Relaxed structures from a DFT study of the gas-phase ligand exchange Pt(MeCp)(CH3)3 + AlH3 → PtH(MeCp)(CH3)2 + AlH2(CH3)

They can include metastable forms and fragments. Learned potentials proposed many of the starting structures.

A free molecule (8 C, 14 H and 1 Pt atoms, singlet), relaxed in ωB97X-D3(BJ):
23
pbc="F F F"
Pt -0.077 0.169 -0.801
C -1.821 0.803 -1.685
H -2.157 0.052 -2.417
H -2.594 0.917 -0.91
H -1.705 1.764 -2.204
C 0.141 2.115 -0.191
H -0.586 2.318 0.611
H -0.023 2.841 -0.999
H 1.16 2.257 0.203
C 1.235 -0.01 2.317
H 0.489 0.715 2.672
H 2.145 0.541 2.037
H 1.487 -0.679 3.156
C 0.709 -0.804 1.157
C 1.475 -1.298 0.06
H 2.549 -1.174 -0.071
C 0.594 -2.04 -0.804
H 0.879 -2.56 -1.717
C -0.708 -1.983 -0.246
H -1.604 -2.439 -0.668
C -0.648 -1.213 0.964
H -1.477 -1.012 1.642
H 0.536 0.72 -2.107

The products' complex (1 Al, 9 C, 19 H and 1 Pt atoms, singlet), relaxed in ωB97X-D3(BJ):
30
pbc="F F F"
Pt 0.426 -0.249 0.481
C 1.131 -0.425 -3.388
H 0.813 -0.649 -4.422
H 1.451 0.63 -3.376
H 2.019 -1.048 -3.188
C 2.437 -0.111 0.948
H 3.045 0.189 0.086
H 2.788 -1.089 1.309
H 2.555 0.638 1.745
C 0.759 1.571 -0.436
H 0.992 2.308 0.347
H -0.15 1.875 -0.974
H 1.595 1.528 -1.145
C -2.397 1.502 0.884
H -3.382 1.526 1.375
H -2.553 1.485 -0.204
H -1.859 2.424 1.149
C -1.633 0.29 1.319
C -0.683 0.214 2.395
H -0.41 1.032 3.06
C -0.23 -1.148 2.492
H 0.5 -1.525 3.208
C -0.846 -1.896 1.461
H -0.699 -2.954 1.249
C -1.713 -1.006 0.729
H -2.35 -1.283 -0.109
Al -0.358 -0.801 -2.158
H -1.573 0.248 -2.125
H -0.788 -2.336 -1.97
H 1.114 -0.942 -0.742

The reactants' complex (1 Al, 9 C, 19 H and 1 Pt atoms, singlet), relaxed in ωB97X-D3(BJ):
30
pbc="F F F"
Pt 0.753 0.557 0.106
C 1.76 0.858 -1.635
H 1.205 1.548 -2.284
H 1.815 -0.137 -2.105
H 2.774 1.243 -1.466
C 1.252 2.497 0.455
H 0.928 3.146 -0.37
H 2.33 2.62 0.622
H 0.699 2.767 1.37
C 2.541 0.018 0.972
H 2.683 -1.075 0.94
H 2.549 0.336 2.028
H 3.399 0.49 0.472
C -1.778 -2.293 -1.52
H -0.943 -2.843 -1.976
H -2.619 -2.991 -1.38
H -2.115 -1.517 -2.226
C -1.372 -1.682 -0.214
C -0.095 -1.733 0.37
H 0.739 -2.326 -0.008
C -0.15 -1.048 1.65
H 0.632 -1.041 2.409
C -1.441 -0.549 1.818
H -1.807 0.006 2.683
C -2.227 -0.916 0.659
H -3.321 -0.98 0.655
Al -2.14 0.968 -0.276
H -2.569 2.127 0.725
H -0.573 1.152 -0.81
H -2.906 0.802 -1.666

An intermediate (1 Al, 9 C, 19 H and 1 Pt atoms, singlet), relaxed in ωB97X-D3(BJ):
30
pbc="F F F"
Pt 0.439 -0.275 -0.429
C 0.064 -0.586 -2.443
H 0.119 -1.669 -2.646
H -0.934 -0.228 -2.738
H 0.81 -0.085 -3.077
C 2.45 -1.046 -0.923
H 2.249 -2.072 -1.26
H 3.397 -1.162 -0.333
H 2.772 -0.434 -1.774
C 0.975 1.622 -0.954
H 1.264 2.161 -0.042
H 0.105 2.098 -1.425
H 1.816 1.601 -1.659
C -1.903 2.005 1.585
H -2.706 2.53 1.042
H -0.955 2.5 1.314
H -2.067 2.144 2.663
C -1.866 0.555 1.22
C -1.964 -0.524 2.056
H -2.057 -0.483 3.143
C -1.821 -1.735 1.275
H -1.83 -2.75 1.681
C -1.707 -1.409 -0.06
H -1.729 -2.106 -0.899
C -1.625 0.061 -0.16
H -2.071 0.599 -1.003
Al 2.33 -0.438 1.181
H 2.564 -1.754 2.034
H 0.645 0.026 1.258
H 3.234 0.852 1.371

The products' complex (1 Al, 9 C, 19 H and 1 Pt atoms, singlet), relaxed in ωB97X-D3(BJ):
30
pbc="F F F"
Pt -0.109 0.679 0.223
C 0.565 -2.348 2.391
H 1.52 -2.468 1.852
H 0.74 -1.635 3.216
H 0.34 -3.323 2.858
C -0.814 2.414 1.1
H -0.091 2.756 1.855
H -0.913 3.178 0.315
H -1.788 2.269 1.581
C -2.052 0.526 -0.466
H -2.149 -0.401 -1.048
H -2.254 1.394 -1.112
H -2.778 0.507 0.355
C 0.102 -0.659 -2.841
H 0.79 -0.98 -3.64
H -0.616 0.052 -3.271
H -0.446 -1.543 -2.482
C 0.873 -0.035 -1.718
C 1.14 1.364 -1.532
H 0.833 2.164 -2.206
C 1.955 1.508 -0.356
H 2.322 2.45 0.052
C 2.15 0.226 0.21
H 2.708 -0.004 1.116
C 1.473 -0.732 -0.629
H 1.455 -1.811 -0.487
Al -0.945 -1.789 1.252
H -1.064 -2.469 -0.198
H -0.62 0.188 1.618
H -2.329 -1.476 1.992

The reactants' complex (1 Al, 9 C, 19 H and 1 Pt atoms, singlet), relaxed in ωB97X-D3(BJ):
30
pbc="F F F"
Pt 0.898 0.131 -0.082
C 0.718 0.879 -1.961
H 0.863 0.077 -2.695
H -0.317 1.247 -2.009
H 1.423 1.699 -2.146
C 2.829 -0.135 -0.684
H 2.9 -0.808 -1.548
H 3.317 -0.608 0.185
H 3.331 0.814 -0.914
C 1.392 2.046 0.495
H 1.793 2.021 1.523
H 0.505 2.701 0.49
H 2.154 2.496 -0.158
C -2.456 1.004 -0.03
H -3.459 1.107 0.414
H -2.587 0.698 -1.08
H -1.972 1.992 -0.011
C -1.649 -0.008 0.727
C -0.63 0.252 1.673
H -0.381 1.243 2.047
C -0.249 -0.996 2.295
H 0.514 -1.113 3.065
C -1.056 -2.002 1.779
H -1.011 -3.061 2.039
C -1.913 -1.435 0.77
H -2.861 -1.874 0.438
Al -0.809 -1.99 -0.922
H 0.774 -1.517 -0.552
H -0.615 -3.571 -0.941
H -1.446 -1.29 -2.205

An intermediate (1 Al, 9 C, 19 H and 1 Pt atoms, singlet), relaxed in ωB97X-D3(BJ):
30
pbc="F F F"
Pt -1.049 0.267 0.021
C -1.078 -0.139 -1.971
H -2.093 -0.022 -2.369
H -0.391 0.559 -2.467
H -0.737 -1.175 -2.095
C -1.748 2.143 -0.466
H -2.167 2.582 0.455
H -0.955 2.804 -0.843
H -2.552 2.096 -1.214
C -0.267 -1.8 0.672
H 0.404 -2.082 -0.147
H -0.693 -2.786 0.997
H 0.322 -1.502 1.547
C 2.575 -0.527 -1.085
H 1.795 -1.04 -1.672
H 3.054 0.2 -1.762
H 3.332 -1.27 -0.794
C 1.995 0.16 0.113
C 2.346 -0.007 1.422
H 3.097 -0.706 1.798
C 1.527 0.868 2.247
H 1.586 0.939 3.336
C 0.701 1.605 1.439
H 0.04 2.414 1.756
C 0.884 1.139 0.042
H 0.937 1.883 -0.763
Al -2.364 -1.813 0.509
H -3.016 -2.004 1.943
H -2.802 -2.693 -0.737
H -2.682 -0.09 0.09
